Relaxed point defects in V10Si3O16 (R-3m)

Each is one defect in a periodic cell, named by the atoms that it adds and removes. Nearby atoms may have rearranged, and its site needn't be the most stable one. Unless it was free, the lattice is the bulk crystal's, which may come from another functional.

One Si vacancy (O64Si11V40, net moment 0.8 μB), relaxed in r2SCAN:
115
Lattice="0 6.8363 9.525 -5.9574 3.414 -9.5221 0 -6.828 19.0441" pbc="T T T"
V -4.6 2.61 -7.104
V -2.975 1.703 -4.749
O -4.586 2.63 -3.594
O -5.953 4.964 -3.617
O -2.958 1.712 -1.291
O -5.921 1.44 -1.067
O -4.251 4.371 -1.019
Si -5.956 0 -0.001
V -2.901 0 0
Si -2.99 5.13 -0.001
V -4.44 2.542 0.076
O -4.673 0.715 1.038
O -4.263 5.884 1.006
O -2.95 3.676 1.052
O -1.528 0.907 1.161
O -5.889 8.499 1.286
V -1.37 -0.766 2.353
V -0.022 1.518 2.385
V -4.443 4.322 2.446
V -4.455 -0.794 2.502
V -5.956 1.604 2.481
V -1.506 4.305 2.492
V -2.998 6.743 2.491
O -2.925 0.15 3.61
O -4.339 2.496 3.59
O -1.581 2.49 3.605
O -5.953 5.286 3.62
O -4.577 7.63 3.63
O -0.009 -0.05 3.77
O -2.982 5.086 3.776
Si -2.96 1.729 4.098
V -2.975 -1.703 4.748
V -0.001 3.418 4.762
Si -0.003 -0.027 5.422
Si -2.96 5.108 5.426
O -2.982 1.75 5.748
O -4.577 -0.794 5.894
O -1.374 -0.791 5.933
O -5.953 1.551 5.904
O -4.339 4.341 5.934
O -1.581 4.346 5.919
O -2.925 6.686 5.914
V -2.998 0.093 7.033
V -1.506 2.532 7.032
V -5.956 5.233 7.043
V -4.455 7.63 7.022
V -4.442 2.515 7.078
O -5.889 -1.662 8.238
O -3.038 -1.707 8.219
O -0.019 3.451 8.235
O -1.528 5.93 8.363
O -4.263 0.952 8.518
O -1.726 0.994 8.471
O -2.95 3.161 8.472
O -4.673 6.121 8.486
V -1.48 -0.846 9.426
V -4.44 4.295 9.448
V -3.123 -3.414 9.522
Si -2.99 1.706 9.525
V -0.034 1.722 9.513
V -4.506 -0.959 9.596
V -1.406 4.305 9.612
O -1.278 -2.655 10.525
O -4.251 2.466 10.543
O -2.963 0.245 10.57
O -1.713 2.422 10.569
O -5.921 5.397 10.591
O -4.419 -2.566 10.795
O -0.032 -0.013 10.796
O -2.958 5.125 10.815
V -1.491 -4.207 11.973
V -4.45 0.89 11.977
V -1.521 0.904 12.022
V -2.96 3.325 12.017
O -3.017 -3.282 13.14
O -4.386 -0.924 13.113
O -1.625 -0.934 13.116
O -5.953 1.872 13.141
O -4.586 4.206 13.117
O -1.369 4.231 13.123
O -0.011 -3.46 13.287
O -3.003 1.673 13.306
Si -3.012 -1.696 13.611
Si -0.003 3.455 13.631
V -0.005 0.004 14.284
Si -0.003 -3.447 14.937
Si -3.012 1.704 14.957
O -3.004 -1.665 15.262
O -0.011 3.468 15.281
O -1.369 -4.222 15.445
O -3.017 3.291 15.428
O -4.386 0.932 15.455
O -1.625 0.943 15.452
V -1.521 -0.896 16.547
V -2.96 -3.317 16.551
V -4.45 -0.882 16.592
V -4.601 4.226 16.628
V -1.491 4.215 16.596
O -0.032 0.022 17.772
O -4.419 2.574 17.773
O -1.713 -2.413 17.999
O -2.963 -0.237 17.998
O -1.278 2.664 18.043
V -1.406 -4.296 18.956
V -4.506 0.967 18.972
V -0.034 -1.713 19.055
V -1.48 0.854 19.142
O -1.726 -0.986 20.097
O -0.019 -3.442 20.334
O -3.037 1.715 20.349
O -1.374 0.8 22.635
Si -0.003 0.036 23.146
O -0.009 0.058 24.798
V -0.022 -1.51 26.183
V -1.37 0.775 26.215
